Relaxed structures from a DFT study of atomic H adsorbed on Ir(111) precovered with 6.8 CN per nm²

They can include metastable forms and reference structures, such as a clean host or a free molecule. Learned potentials proposed many of the starting structures, and made any amorphous part.

A slab (C7HIr96N7), relaxed in rev-vdW-DF2 with the first 64 atoms held:
111
Lattice="10.9144 0 0 -5.4572 9.4522 0 0 0 27.5" pbc="T T F"
Ir 1.364 0.788 6
Ir 4.093 0.788 6
Ir 6.822 0.788 6
Ir 9.55 0.788 6
Ir 0 3.151 6
Ir 2.729 3.151 6
Ir 5.457 3.151 6
Ir 8.186 3.151 6
Ir -1.364 5.514 6
Ir 1.364 5.514 6
Ir 4.093 5.514 6
Ir 6.822 5.514 6
Ir -2.729 7.877 6
Ir 0 7.877 6
Ir 2.729 7.877 6
Ir 5.457 7.877 6
Ir 0 0 8.228
Ir 2.729 0 8.228
Ir 5.457 0 8.228
Ir 8.186 0 8.228
Ir -1.364 2.363 8.228
Ir 1.364 2.363 8.228
Ir 4.093 2.363 8.228
Ir 6.822 2.363 8.228
Ir -2.729 4.726 8.228
Ir 0 4.726 8.228
Ir 2.729 4.726 8.228
Ir 5.457 4.726 8.228
Ir -4.093 7.089 8.228
Ir -1.364 7.089 8.228
Ir 1.364 7.089 8.228
Ir 4.093 7.089 8.228
Ir 0 1.575 10.456
Ir 2.729 1.575 10.456
Ir 5.457 1.575 10.456
Ir 8.186 1.575 10.456
Ir -1.364 3.938 10.456
Ir 1.364 3.938 10.456
Ir 4.093 3.938 10.456
Ir 6.822 3.938 10.456
Ir -2.729 6.301 10.456
Ir 0 6.301 10.456
Ir 2.729 6.301 10.456
Ir 5.457 6.301 10.456
Ir -4.093 8.665 10.456
Ir -1.364 8.665 10.456
Ir 1.364 8.665 10.456
Ir 4.093 8.665 10.456
Ir 1.364 0.788 12.684
Ir 4.093 0.788 12.684
Ir 6.822 0.788 12.684
Ir 9.55 0.788 12.684
Ir 0 3.151 12.684
Ir 2.729 3.151 12.684
Ir 5.457 3.151 12.684
Ir 8.186 3.151 12.684
Ir -1.364 5.514 12.684
Ir 1.364 5.514 12.684
Ir 4.093 5.514 12.684
Ir 6.822 5.514 12.684
Ir -2.729 7.877 12.684
Ir 0 7.877 12.684
Ir 2.729 7.877 12.684
Ir 5.457 7.877 12.684
Ir 2.744 0.002 14.892
Ir 5.472 0.011 14.945
Ir 6.823 2.348 14.91
Ir 9.553 2.345 14.907
Ir 1.362 2.379 14.914
Ir 4.083 2.354 14.923
Ir -2.722 4.729 14.918
Ir 0.002 4.713 14.919
Ir 2.749 4.726 14.906
Ir 5.464 4.735 14.91
Ir -1.344 7.093 14.88
Ir 1.381 7.103 14.9
Ir 4.082 7.079 14.914
Ir 6.819 7.082 14.896
Ir 5.45 9.444 14.893
Ir 2.737 9.445 14.951
Ir -0.003 6.293 17.026
Ir -4.081 8.657 17.003
Ir 2.748 1.548 17.105
Ir 5.467 1.533 17.132
Ir 0.016 1.564 17.124
Ir 8.208 1.562 17.149
Ir 1.355 3.936 17.098
Ir 4.103 3.912 17.124
Ir -1.341 3.961 17.121
Ir 6.836 3.966 17.054
Ir -2.686 6.288 17.116
Ir 2.724 6.287 17.127
Ir -1.343 8.663 17.148
Ir 4.09 8.665 17.117
Ir 1.375 8.672 17.185
Ir 5.478 6.291 17.267
H 6.373 5.295 18.326
C 1.139 1.369 18.719
C 8.624 2.639 18.736
C 4.767 3.001 18.733
C 2.029 5.388 18.733
C 4.998 7.444 18.771
C -1.947 7.725 18.756
C 1.333 8.562 19.134
N 2.142 1.282 19.375
N 5.328 2.173 19.398
N -1.815 3.545 19.37
N 1.475 4.536 19.374
N -2.457 6.84 19.39
N 4.588 8.345 19.45
N 1.286 8.444 20.301

A slab (C7HIr96N7), relaxed in rev-vdW-DF2 with the first 64 atoms held:
111
Lattice="10.9144 0 0 -5.4572 9.4522 0 0 0 27.5" pbc="T T F"
Ir 1.364 0.788 6
Ir 4.093 0.788 6
Ir 6.822 0.788 6
Ir 9.55 0.788 6
Ir 0 3.151 6
Ir 2.729 3.151 6
Ir 5.457 3.151 6
Ir 8.186 3.151 6
Ir -1.364 5.514 6
Ir 1.364 5.514 6
Ir 4.093 5.514 6
Ir 6.822 5.514 6
Ir -2.729 7.877 6
Ir 0 7.877 6
Ir 2.729 7.877 6
Ir 5.457 7.877 6
Ir 0 0 8.228
Ir 2.729 0 8.228
Ir 5.457 0 8.228
Ir 8.186 0 8.228
Ir -1.364 2.363 8.228
Ir 1.364 2.363 8.228
Ir 4.093 2.363 8.228
Ir 6.822 2.363 8.228
Ir -2.729 4.726 8.228
Ir 0 4.726 8.228
Ir 2.729 4.726 8.228
Ir 5.457 4.726 8.228
Ir -4.093 7.089 8.228
Ir -1.364 7.089 8.228
Ir 1.364 7.089 8.228
Ir 4.093 7.089 8.228
Ir 0 1.575 10.456
Ir 2.729 1.575 10.456
Ir 5.457 1.575 10.456
Ir 8.186 1.575 10.456
Ir -1.364 3.938 10.456
Ir 1.364 3.938 10.456
Ir 4.093 3.938 10.456
Ir 6.822 3.938 10.456
Ir -2.729 6.301 10.456
Ir 0 6.301 10.456
Ir 2.729 6.301 10.456
Ir 5.457 6.301 10.456
Ir -4.093 8.665 10.456
Ir -1.364 8.665 10.456
Ir 1.364 8.665 10.456
Ir 4.093 8.665 10.456
Ir 1.364 0.788 12.684
Ir 4.093 0.788 12.684
Ir 6.822 0.788 12.684
Ir 9.55 0.788 12.684
Ir 0 3.151 12.684
Ir 2.729 3.151 12.684
Ir 5.457 3.151 12.684
Ir 8.186 3.151 12.684
Ir -1.364 5.514 12.684
Ir 1.364 5.514 12.684
Ir 4.093 5.514 12.684
Ir 6.822 5.514 12.684
Ir -2.729 7.877 12.684
Ir 0 7.877 12.684
Ir 2.729 7.877 12.684
Ir 5.457 7.877 12.684
Ir 0.004 0 14.921
Ir 5.476 0.004 14.912
Ir 8.188 0.002 14.895
Ir 1.382 2.367 14.881
Ir 4.112 2.374 14.908
Ir 6.815 2.356 14.925
Ir 9.544 2.357 14.907
Ir 0.006 4.724 14.905
Ir 5.456 4.718 14.931
Ir 8.181 4.714 14.89
Ir -1.37 7.099 14.923
Ir 1.351 7.075 14.927
Ir 4.094 7.065 14.914
Ir 6.822 7.065 14.91
Ir -2.726 9.437 14.921
Ir 2.739 4.733 14.95
Ir 2.72 1.567 17.029
Ir -1.392 3.908 17.027
Ir 4.103 8.698 17.034
Ir 0.002 1.551 17.119
Ir 5.473 1.568 17.149
Ir 1.374 3.935 17.145
Ir 6.834 3.915 17.11
Ir -2.717 6.278 17.131
Ir 0.019 6.277 17.111
Ir 2.739 6.255 17.132
Ir 1.384 8.65 17.116
Ir -4.082 8.691 17.118
Ir -1.378 8.662 17.102
Ir 8.202 1.572 17.191
Ir 4.106 3.939 17.187
Ir 5.477 6.279 17.152
C 4.761 0.657 18.735
C 0.817 2.954 18.741
H 6.838 3.903 18.711
C -1.583 6.08 18.719
C 5.899 7.358 18.731
C 2.119 7.775 18.714
C 8.177 1.499 19.14
C 4.061 3.852 19.137
N 0.359 2.028 19.359
N -0.571 6.004 19.365
N 2.686 6.941 19.368
N -4.544 8.277 19.352
N -1.269 9.25 19.352
N 8.117 1.428 20.309
N 4.027 3.759 20.306

A slab (C7HIr96N7), relaxed in rev-vdW-DF2 with the first 64 atoms held:
111
Lattice="10.9144 0 0 -5.4572 9.4522 0 0 0 27.5" pbc="T T F"
Ir 1.364 0.788 6
Ir 4.093 0.788 6
Ir 6.822 0.788 6
Ir 9.55 0.788 6
Ir 0 3.151 6
Ir 2.729 3.151 6
Ir 5.457 3.151 6
Ir 8.186 3.151 6
Ir -1.364 5.514 6
Ir 1.364 5.514 6
Ir 4.093 5.514 6
Ir 6.822 5.514 6
Ir -2.729 7.877 6
Ir 0 7.877 6
Ir 2.729 7.877 6
Ir 5.457 7.877 6
Ir 0 0 8.228
Ir 2.729 0 8.228
Ir 5.457 0 8.228
Ir 8.186 0 8.228
Ir -1.364 2.363 8.228
Ir 1.364 2.363 8.228
Ir 4.093 2.363 8.228
Ir 6.822 2.363 8.228
Ir -2.729 4.726 8.228
Ir 0 4.726 8.228
Ir 2.729 4.726 8.228
Ir 5.457 4.726 8.228
Ir -4.093 7.089 8.228
Ir -1.364 7.089 8.228
Ir 1.364 7.089 8.228
Ir 4.093 7.089 8.228
Ir 0 1.575 10.456
Ir 2.729 1.575 10.456
Ir 5.457 1.575 10.456
Ir 8.186 1.575 10.456
Ir -1.364 3.938 10.456
Ir 1.364 3.938 10.456
Ir 4.093 3.938 10.456
Ir 6.822 3.938 10.456
Ir -2.729 6.301 10.456
Ir 0 6.301 10.456
Ir 2.729 6.301 10.456
Ir 5.457 6.301 10.456
Ir -4.093 8.665 10.456
Ir -1.364 8.665 10.456
Ir 1.364 8.665 10.456
Ir 4.093 8.665 10.456
Ir 1.364 0.788 12.684
Ir 4.093 0.788 12.684
Ir 6.822 0.788 12.684
Ir 9.55 0.788 12.684
Ir 0 3.151 12.684
Ir 2.729 3.151 12.684
Ir 5.457 3.151 12.684
Ir 8.186 3.151 12.684
Ir -1.364 5.514 12.684
Ir 1.364 5.514 12.684
Ir 4.093 5.514 12.684
Ir 6.822 5.514 12.684
Ir -2.729 7.877 12.684
Ir 0 7.877 12.684
Ir 2.729 7.877 12.684
Ir 5.457 7.877 12.684
Ir 5.453 0.015 14.914
Ir -1.358 2.367 14.894
Ir 1.372 2.366 14.919
Ir 4.095 2.35 14.92
Ir 6.839 2.361 14.903
Ir -0.001 4.721 14.891
Ir 2.751 4.732 14.879
Ir 5.469 4.739 14.898
Ir 8.168 4.721 14.912
Ir -1.378 7.082 14.893
Ir 1.377 7.091 14.89
Ir -2.726 9.433 14.902
Ir 2.716 9.444 14.916
Ir 5.459 9.431 14.913
Ir 4.106 7.103 14.958
Ir 6.823 7.083 14.968
Ir 0.006 1.627 17.037
Ir 4.086 3.93 17.026
Ir 0.004 6.29 17.001
Ir 2.737 1.606 17.115
Ir 5.445 1.568 17.097
Ir 8.215 1.565 17.118
Ir 1.373 3.909 17.116
Ir 6.825 3.907 17.125
Ir -2.725 6.286 17.12
Ir 2.731 6.29 17.148
Ir 1.385 8.641 17.103
Ir -1.345 8.651 17.121
Ir -1.331 3.91 17.163
Ir 4.07 8.636 17.16
Ir -4.041 8.667 17.201
Ir 5.462 6.259 17.253
H 5.542 7.895 18.144
C 6.158 2.98 18.728
C -1.759 4.982 18.742
C 2.084 5.355 18.744
C -0.22 8.455 18.715
C 1.884 0.315 18.759
C 8.878 0.707 18.753
C 5.346 5.863 19.168
N 2.32 1.22 19.417
N 5.594 2.125 19.358
N 1.556 4.478 19.376
N -2.206 5.901 19.377
N 0.785 8.373 19.37
N 3.942 9.343 19.458
N 5.25 5.615 20.31

A slab (C7HIr96N7), relaxed in rev-vdW-DF2 with the first 64 atoms held:
111
Lattice="10.9144 0 0 -5.4572 9.4522 0 0 0 27.5" pbc="T T F"
Ir 1.364 0.788 6
Ir 4.093 0.788 6
Ir 6.822 0.788 6
Ir 9.55 0.788 6
Ir 0 3.151 6
Ir 2.729 3.151 6
Ir 5.457 3.151 6
Ir 8.186 3.151 6
Ir -1.364 5.514 6
Ir 1.364 5.514 6
Ir 4.093 5.514 6
Ir 6.822 5.514 6
Ir -2.729 7.877 6
Ir 0 7.877 6
Ir 2.729 7.877 6
Ir 5.457 7.877 6
Ir 0 0 8.228
Ir 2.729 0 8.228
Ir 5.457 0 8.228
Ir 8.186 0 8.228
Ir -1.364 2.363 8.228
Ir 1.364 2.363 8.228
Ir 4.093 2.363 8.228
Ir 6.822 2.363 8.228
Ir -2.729 4.726 8.228
Ir 0 4.726 8.228
Ir 2.729 4.726 8.228
Ir 5.457 4.726 8.228
Ir -4.093 7.089 8.228
Ir -1.364 7.089 8.228
Ir 1.364 7.089 8.228
Ir 4.093 7.089 8.228
Ir 0 1.575 10.456
Ir 2.729 1.575 10.456
Ir 5.457 1.575 10.456
Ir 8.186 1.575 10.456
Ir -1.364 3.938 10.456
Ir 1.364 3.938 10.456
Ir 4.093 3.938 10.456
Ir 6.822 3.938 10.456
Ir -2.729 6.301 10.456
Ir 0 6.301 10.456
Ir 2.729 6.301 10.456
Ir 5.457 6.301 10.456
Ir -4.093 8.665 10.456
Ir -1.364 8.665 10.456
Ir 1.364 8.665 10.456
Ir 4.093 8.665 10.456
Ir 1.364 0.788 12.684
Ir 4.093 0.788 12.684
Ir 6.822 0.788 12.684
Ir 9.55 0.788 12.684
Ir 0 3.151 12.684
Ir 2.729 3.151 12.684
Ir 5.457 3.151 12.684
Ir 8.186 3.151 12.684
Ir -1.364 5.514 12.684
Ir 1.364 5.514 12.684
Ir 4.093 5.514 12.684
Ir 6.822 5.514 12.684
Ir -2.729 7.877 12.684
Ir 0 7.877 12.684
Ir 2.729 7.877 12.684
Ir 5.457 7.877 12.684
Ir 5.455 0.011 14.917
Ir 4.093 2.344 14.926
Ir -1.361 2.369 14.899
Ir 6.84 2.359 14.903
Ir 0.003 4.714 14.89
Ir 2.746 4.721 14.88
Ir 5.466 4.732 14.894
Ir 8.169 4.721 14.909
Ir -1.375 7.084 14.89
Ir 1.377 7.088 14.889
Ir 4.104 7.087 14.916
Ir -5.447 9.445 14.918
Ir -2.728 9.432 14.913
Ir 2.721 9.444 14.911
Ir 1.366 2.349 14.959
Ir -4.088 7.09 14.964
Ir 4.087 3.928 17.028
Ir 0.012 6.289 17
Ir 8.203 1.541 17.117
Ir 0.006 1.621 17.108
Ir 2.748 1.598 17.131
Ir 5.469 1.568 17.1
Ir -1.341 3.942 17.132
Ir 1.379 3.914 17.117
Ir 6.817 3.929 17.122
Ir -2.731 6.297 17.116
Ir -1.328 8.645 17.123
Ir 1.425 8.643 17.116
Ir 4.073 8.608 17.085
Ir 2.746 6.293 17.157
Ir 5.458 6.272 17.186
Ir -4.06 8.655 17.269
H 5.416 8.485 18.27
C 9.295 1.466 18.747
C 6.159 3.013 18.731
C -1.746 5.002 18.732
C 2.113 5.343 18.747
C -0.181 8.452 18.71
C 2.092 0.229 18.79
C 5.409 6.079 19.135
N 2.566 1.139 19.415
N -0.641 1.496 19.436
N 5.622 2.145 19.366
N 1.584 4.465 19.377
N -2.183 5.918 19.377
N 0.82 8.395 19.374
N 5.352 5.954 20.299

A slab (C7Ir96N7), relaxed in rev-vdW-DF2 with the first 64 atoms held:
110
Lattice="10.9144 0 0 -5.4572 9.4522 0 0 0 27.5" pbc="T T F"
Ir 1.364 0.788 6
Ir 4.093 0.788 6
Ir 6.822 0.788 6
Ir 9.55 0.788 6
Ir 0 3.151 6
Ir 2.729 3.151 6
Ir 5.457 3.151 6
Ir 8.186 3.151 6
Ir -1.364 5.514 6
Ir 1.364 5.514 6
Ir 4.093 5.514 6
Ir 6.822 5.514 6
Ir -2.729 7.877 6
Ir 0 7.877 6
Ir 2.729 7.877 6
Ir 5.457 7.877 6
Ir 0 0 8.228
Ir 2.729 0 8.228
Ir 5.457 0 8.228
Ir 8.186 0 8.228
Ir -1.364 2.363 8.228
Ir 1.364 2.363 8.228
Ir 4.093 2.363 8.228
Ir 6.822 2.363 8.228
Ir -2.729 4.726 8.228
Ir 0 4.726 8.228
Ir 2.729 4.726 8.228
Ir 5.457 4.726 8.228
Ir -4.093 7.089 8.228
Ir -1.364 7.089 8.228
Ir 1.364 7.089 8.228
Ir 4.093 7.089 8.228
Ir 0 1.575 10.456
Ir 2.729 1.575 10.456
Ir 5.457 1.575 10.456
Ir 8.186 1.575 10.456
Ir -1.364 3.938 10.456
Ir 1.364 3.938 10.456
Ir 4.093 3.938 10.456
Ir 6.822 3.938 10.456
Ir -2.729 6.301 10.456
Ir 0 6.301 10.456
Ir 2.729 6.301 10.456
Ir 5.457 6.301 10.456
Ir -4.093 8.665 10.456
Ir -1.364 8.665 10.456
Ir 1.364 8.665 10.456
Ir 4.093 8.665 10.456
Ir 1.364 0.788 12.684
Ir 4.093 0.788 12.684
Ir 6.822 0.788 12.684
Ir 9.55 0.788 12.684
Ir 0 3.151 12.684
Ir 2.729 3.151 12.684
Ir 5.457 3.151 12.684
Ir 8.186 3.151 12.684
Ir -1.364 5.514 12.684
Ir 1.364 5.514 12.684
Ir 4.093 5.514 12.684
Ir 6.822 5.514 12.684
Ir -2.729 7.877 12.684
Ir 0 7.877 12.684
Ir 2.729 7.877 12.684
Ir 5.457 7.877 12.684
Ir 0.004 0.001 14.922
Ir 5.473 -0.001 14.909
Ir 8.19 0.002 14.896
Ir 1.382 2.368 14.883
Ir 4.106 2.373 14.906
Ir 6.811 2.354 14.913
Ir 9.55 2.357 14.907
Ir 0.015 4.728 14.902
Ir 5.452 4.725 14.921
Ir 8.185 4.717 14.885
Ir -1.367 7.104 14.923
Ir 1.352 7.078 14.93
Ir 4.09 7.072 14.911
Ir 6.825 7.071 14.911
Ir -2.726 9.439 14.922
Ir 2.736 4.736 14.951
Ir 2.719 1.57 17.031
Ir -1.397 3.914 17.026
Ir 4.101 8.704 17.039
Ir 0 1.555 17.121
Ir 5.475 1.575 17.144
Ir 6.828 3.916 17.061
Ir -2.723 6.271 17.14
Ir 0.019 6.28 17.113
Ir 2.74 6.257 17.134
Ir 5.481 6.277 17.149
Ir -4.083 8.693 17.12
Ir -1.379 8.662 17.102
Ir 1.387 8.659 17.12
Ir 8.196 1.583 17.18
Ir 1.378 3.937 17.151
Ir 4.116 3.944 17.186
C 4.754 0.667 18.728
C 0.814 2.956 18.744
C -1.584 6.076 18.724
C 5.897 7.358 18.729
C 2.122 7.784 18.716
C 8.104 1.75 19.122
C 4.173 3.877 19.136
N -1.278 9.263 19.349
N 0.348 2.03 19.359
N -0.565 6.016 19.36
N 2.684 6.946 19.37
N -4.553 8.279 19.35
N 8.007 1.875 20.285
N 4.207 3.805 20.307
